Relaxed structures from a DFT study of the Pd3Si-terminated Fe2P-type Pd2Si(0001) / 2.8 O atoms per nm² / Pd3Si2-terminated Fe2P-type Pd2Si(0001) junction

They can include metastable forms and reference structures, such as a clean host or a free molecule. Learned potentials proposed many of the starting structures, and made any amorphous part.

One of the parted halves (O2Pd63Si30), relaxed in r2SCAN with the first 39 atoms held:
95
Lattice="11.2092 0 0 -5.6046 9.7074 0 0 0 37" pbc="T T F"
Si 7.473 0 6.5
Pd 1.868 0.689 6.5
Pd 5.267 1.274 6.5
Pd 9.679 1.274 6.5
Si 1.868 3.236 6.5
Pd 7.473 3.925 6.5
Pd -0.338 4.509 6.5
Pd 4.074 4.509 6.5
Si -3.736 6.472 6.5
Pd 1.868 7.16 6.5
Pd -1.531 7.745 6.5
Pd 5.267 7.745 6.5
Si 0 0 8.251
Si 3.736 0 8.251
Pd 7.473 1.713 8.251
Pd 0.385 2.379 8.251
Pd 3.352 2.379 8.251
Si -1.868 3.236 8.251
Si 5.605 3.236 8.251
Pd 1.868 4.949 8.251
Pd -2.253 5.615 8.251
Pd 5.989 5.615 8.251
Si 0 6.472 8.251
Si 3.736 6.472 8.251
Pd -3.736 8.185 8.251
Pd 0.385 8.851 8.251
Pd 3.352 8.851 8.251
Si 7.473 0 10.001
Pd 1.868 0.689 10.001
Pd 5.267 1.274 10.001
Pd 9.679 1.274 10.001
Si 1.868 3.236 10.001
Pd 7.473 3.925 10.001
Pd -0.338 4.509 10.001
Pd 4.074 4.509 10.001
Si -3.736 6.472 10.001
Pd 1.868 7.16 10.001
Pd -1.531 7.745 10.001
Pd 5.267 7.745 10.001
Si 3.737 0.005 11.675
Pd 7.417 1.715 11.744
Si -1.865 3.245 11.67
Pd 1.816 4.942 11.749
Pd 6.015 5.562 11.739
Pd -2.228 5.668 11.74
Si 3.737 6.473 11.675
Pd -3.788 8.187 11.735
Pd 0.417 2.337 11.76
Pd 3.373 2.431 11.758
Pd 0.416 8.805 11.754
Pd 3.374 8.902 11.759
Si -0.001 0.002 11.957
Si 0 6.47 11.961
Si 5.603 3.236 12.052
Si 7.472 0.029 13.509
Pd 2.036 0.691 13.497
Pd 5.149 1.117 13.481
Pd 9.59 1.474 13.495
Si 1.879 3.233 13.539
Pd 7.664 3.934 13.451
Pd -0.436 4.36 13.484
Pd 3.982 4.684 13.485
Si 7.465 6.47 13.51
Pd 2.047 7.148 13.483
Pd 5.194 7.576 13.457
Pd -1.631 7.901 13.46
Pd 7.314 1.797 15.225
Pd 0.416 8.746 15.191
Pd 3.462 8.951 15.182
Si 3.731 0.007 15.294
Pd 0.458 2.28 15.294
Pd 3.434 2.478 15.318
Si -1.854 3.226 15.318
Pd 1.741 4.969 15.264
Pd 6.069 5.481 15.292
Pd -2.218 5.701 15.261
Si 3.763 6.48 15.286
Pd -3.847 8.186 15.264
Si -0.023 6.482 15.834
Si 0.041 0.012 15.862
Si 5.595 3.26 16.094
Pd 9.506 1.345 16.91
Pd -0.379 4.357 16.925
Pd 3.892 4.73 16.946
Pd 2.046 7.276 16.877
Pd 5.204 7.586 16.917
Pd -1.644 7.91 16.912
Si 1.886 9.701 16.92
Pd 2.097 0.611 16.971
Pd 5.282 1.02 16.954
Pd 7.737 3.858 16.998
Si -3.75 6.53 17.114
Si 1.855 3.319 17.152
O 1.98 2.316 18.366
O 7.636 5.609 18.383

One of the parted halves (OPd63Si33), relaxed in r2SCAN with the first 42 atoms held:
97
Lattice="11.2092 0 0 -5.6046 9.7074 0 0 0 37" pbc="T T F"
Pd 7.377 1.677 26.114
Pd 0.289 2.343 26.114
Pd 3.256 2.343 26.114
Si 5.509 3.2 26.114
Si 9.245 3.2 26.114
Pd 1.772 4.913 26.114
Pd -2.349 5.579 26.114
Pd 5.893 5.579 26.114
Si -0.096 6.435 26.114
Si 3.64 6.435 26.114
Pd -3.832 8.149 26.114
Pd 0.289 8.815 26.114
Pd 3.256 8.815 26.114
Si -1.964 9.671 26.114
Si 5.509 9.671 26.114
Pd 1.772 0.653 27.865
Pd 5.171 1.237 27.865
Pd 9.583 1.237 27.865
Si 1.772 3.2 27.865
Pd 7.377 3.888 27.865
Pd -0.433 4.473 27.865
Pd 3.978 4.473 27.865
Si 7.377 6.435 27.865
Pd 1.772 7.124 27.865
Pd -1.627 7.709 27.865
Pd 5.171 7.709 27.865
Si 1.772 9.671 27.865
Pd 7.377 1.677 29.616
Pd 0.289 2.343 29.616
Pd 3.256 2.343 29.616
Si 5.509 3.2 29.616
Si 9.245 3.2 29.616
Pd 1.772 4.913 29.616
Pd -2.349 5.579 29.616
Pd 5.893 5.579 29.616
Si -0.096 6.435 29.616
Si 3.64 6.435 29.616
Pd -3.832 8.149 29.616
Pd 0.289 8.815 29.616
Pd 3.256 8.815 29.616
Si -1.964 9.671 29.616
Si 5.509 9.671 29.616
O -1.287 9.434 17.605
Pd -3.933 8.157 19.041
Pd 0.439 8.723 18.976
Si -1.973 9.656 19.005
Pd 3.288 2.412 19.069
Pd 1.763 5.026 19.126
Pd 3.37 8.762 19.131
Pd 7.378 1.768 19.219
Pd 0.218 2.303 19.2
Pd 5.811 5.51 19.16
Pd -2.264 5.557 19.202
Si 3.646 6.434 19.416
Si -0.119 6.516 19.479
Si 5.549 9.679 19.519
Si 5.481 3.132 19.568
Si 9.253 3.213 19.551
Pd 1.948 0.634 20.743
Pd 5.054 1.022 20.746
Si 1.807 3.207 20.749
Si 7.385 6.49 20.75
Si 1.742 9.623 20.744
Pd -1.704 7.903 20.754
Pd 9.543 1.181 20.882
Pd 7.362 3.957 20.893
Pd -0.356 4.497 20.883
Pd 3.936 4.494 20.894
Pd 1.778 7.15 20.882
Pd 5.184 7.676 20.896
Pd 7.323 1.666 22.542
Pd 0.323 2.304 22.538
Pd 3.261 2.344 22.587
Si 9.244 3.203 22.605
Pd 1.779 4.901 22.631
Pd -2.332 5.631 22.561
Pd 5.904 5.593 22.623
Pd -3.838 8.155 22.606
Pd 0.298 8.8 22.614
Pd 3.24 8.818 22.62
Si 5.501 3.212 22.686
Si -0.084 6.436 22.698
Si 3.638 6.441 22.718
Si -1.958 9.668 22.682
Si 5.508 9.659 22.674
Pd 9.567 1.274 24.336
Si 1.759 3.181 24.348
Pd 7.413 3.884 24.342
Pd -0.458 4.431 24.343
Pd 1.782 0.657 24.368
Pd 5.168 1.237 24.364
Pd 3.979 4.457 24.374
Si 7.392 6.433 24.353
Pd 1.769 7.129 24.382
Pd -1.632 7.716 24.372
Pd 5.178 7.719 24.378
Si 1.769 9.695 24.352

One of the parted halves (OPd54Si27), relaxed in r2SCAN with the first 39 atoms held:
82
Lattice="11.2092 0 0 -5.6046 9.7074 0 0 0 37" pbc="T T F"
Si 7.473 0 6.5
Pd 1.868 0.689 6.5
Pd 5.267 1.274 6.5
Pd 9.679 1.274 6.5
Si 1.868 3.236 6.5
Pd 7.473 3.925 6.5
Pd -0.338 4.509 6.5
Pd 4.074 4.509 6.5
Si -3.736 6.472 6.5
Pd 1.868 7.16 6.5
Pd -1.531 7.745 6.5
Pd 5.267 7.745 6.5
Si 0 0 8.251
Si 3.736 0 8.251
Pd 7.473 1.713 8.251
Pd 0.385 2.379 8.251
Pd 3.352 2.379 8.251
Si -1.868 3.236 8.251
Si 5.605 3.236 8.251
Pd 1.868 4.949 8.251
Pd -2.253 5.615 8.251
Pd 5.989 5.615 8.251
Si 0 6.472 8.251
Si 3.736 6.472 8.251
Pd -3.736 8.185 8.251
Pd 0.385 8.851 8.251
Pd 3.352 8.851 8.251
Si 7.473 0 10.001
Pd 1.868 0.689 10.001
Pd 5.267 1.274 10.001
Pd 9.679 1.274 10.001
Si 1.868 3.236 10.001
Pd 7.473 3.925 10.001
Pd -0.338 4.509 10.001
Pd 4.074 4.509 10.001
Si -3.736 6.472 10.001
Pd 1.868 7.16 10.001
Pd -1.531 7.745 10.001
Pd 5.267 7.745 10.001
Si -1.859 3.241 11.673
Si 5.605 3.233 11.712
Si -0.003 6.468 11.655
Si 3.731 6.476 11.662
Pd 0.394 8.857 11.749
Si -5.599 9.705 11.664
Si -1.865 9.702 11.665
Pd 7.518 1.703 11.808
Pd 3.316 2.347 11.792
Pd 0.378 2.386 11.761
Pd 1.875 4.932 11.759
Pd -2.27 5.623 11.758
Pd 5.976 5.659 11.805
Pd -3.716 8.181 11.754
Pd 3.347 8.847 11.774
Pd 5.294 1.228 13.482
Pd 7.476 3.976 13.484
Pd -0.298 4.53 13.469
Pd 4.036 4.466 13.478
Pd 1.82 7.187 13.472
Pd -1.544 7.715 13.486
Pd 1.664 0.658 13.598
Pd 9.782 1.127 13.613
Si 1.833 3.203 13.617
Si -3.72 6.514 13.62
Pd 5.396 7.956 13.604
Si 1.876 9.685 13.615
Si 9.352 3.199 14.815
Si 3.785 6.526 14.762
Si 5.6 3.222 14.863
Si -1.941 9.69 14.856
Si 0.006 6.468 14.964
Pd 7.479 1.791 15.178
Pd 3.406 2.313 15.173
Pd 1.898 5.056 15.198
Pd -2.159 5.537 15.23
Pd 5.914 5.575 15.161
Pd 0.281 8.812 15.234
Si 0.005 0.018 15.346
Pd 0.324 2.464 15.311
Pd 3.307 8.784 15.286
Pd -3.583 8.11 15.375
O -5.063 9.237 16.745

One of the parted halves (O2Pd72Si36), relaxed in r2SCAN with the first 42 atoms held:
110
Lattice="11.2092 0 0 -5.6046 9.7074 0 0 0 37" pbc="T T F"
Pd 7.377 1.677 26.114
Pd 0.289 2.343 26.114
Pd 3.256 2.343 26.114
Si 5.509 3.2 26.114
Si 9.245 3.2 26.114
Pd 1.772 4.913 26.114
Pd -2.349 5.579 26.114
Pd 5.893 5.579 26.114
Si -0.096 6.435 26.114
Si 3.64 6.435 26.114
Pd -3.832 8.149 26.114
Pd 0.289 8.815 26.114
Pd 3.256 8.815 26.114
Si -1.964 9.671 26.114
Si 5.509 9.671 26.114
Pd 1.772 0.653 27.865
Pd 5.171 1.237 27.865
Pd 9.583 1.237 27.865
Si 1.772 3.2 27.865
Pd 7.377 3.888 27.865
Pd -0.433 4.473 27.865
Pd 3.978 4.473 27.865
Si 7.377 6.435 27.865
Pd 1.772 7.124 27.865
Pd -1.627 7.709 27.865
Pd 5.171 7.709 27.865
Si 1.772 9.671 27.865
Pd 7.377 1.677 29.616
Pd 0.289 2.343 29.616
Pd 3.256 2.343 29.616
Si 5.509 3.2 29.616
Si 9.245 3.2 29.616
Pd 1.772 4.913 29.616
Pd -2.349 5.579 29.616
Pd 5.893 5.579 29.616
Si -0.096 6.435 29.616
Si 3.64 6.435 29.616
Pd -3.832 8.149 29.616
Pd 0.289 8.815 29.616
Pd 3.256 8.815 29.616
Si -1.964 9.671 29.616
Si 5.509 9.671 29.616
O 8.055 0.543 15.983
O -3.098 6.997 15.996
Si 7.314 6.387 17.216
Si 1.737 9.637 17.251
Pd 1.984 0.793 17.425
Pd 9.514 1.501 17.375
Pd 7.537 3.932 17.442
Pd 1.948 7.154 17.445
Pd 5.07 7.447 17.427
Pd -1.679 7.955 17.389
Pd 5.086 1.059 17.453
Si 1.77 3.217 17.457
Pd -0.411 4.284 17.458
Pd 3.787 4.57 17.493
Si 5.491 9.651 18.287
Si 5.515 3.177 18.52
Si -0.131 6.469 18.47
Pd 7.282 1.664 19.104
Si 9.249 3.22 19.052
Pd 5.94 5.457 19.101
Pd -2.295 5.697 19.073
Si 3.618 6.457 19.081
Pd -3.959 8.17 19.054
Pd 0.344 8.714 19.099
Pd 3.329 8.953 19.081
Si -1.965 9.664 19.073
Pd 0.295 2.166 19.152
Pd 3.34 2.428 19.181
Pd 1.624 4.969 19.186
Si 7.376 6.443 20.836
Pd 1.98 0.631 20.889
Pd 5.087 1.059 20.914
Pd 9.468 1.407 20.92
Si 1.746 3.188 20.866
Pd 7.565 3.879 20.886
Pd -0.561 4.287 20.884
Pd 3.893 4.645 20.885
Pd 1.963 7.151 20.921
Pd 5.064 7.528 20.886
Pd -1.716 7.864 20.875
Si 1.773 9.667 20.87
Si 5.51 9.665 22.246
Si 5.51 3.196 22.38
Si -0.095 6.43 22.377
Pd 7.304 1.674 22.642
Pd 0.32 2.267 22.635
Pd 3.288 2.409 22.619
Pd 1.704 4.906 22.617
Pd 5.932 5.517 22.625
Pd -2.32 5.643 22.614
Pd -3.907 8.145 22.616
Pd 0.316 8.75 22.65
Pd 3.305 8.882 22.641
Si 9.238 3.199 22.688
Si 3.644 6.436 22.682
Si -1.964 9.667 22.682
Pd 1.856 0.641 24.378
Pd 5.135 1.201 24.378
Pd 9.552 1.301 24.389
Si 1.77 3.196 24.361
Pd 7.435 3.887 24.378
Pd -0.464 4.437 24.369
Pd 3.954 4.523 24.377
Si 7.373 6.438 24.359
Pd 1.84 7.113 24.371
Pd 5.137 7.655 24.384
Pd -1.66 7.755 24.383
Si 1.773 9.671 24.366
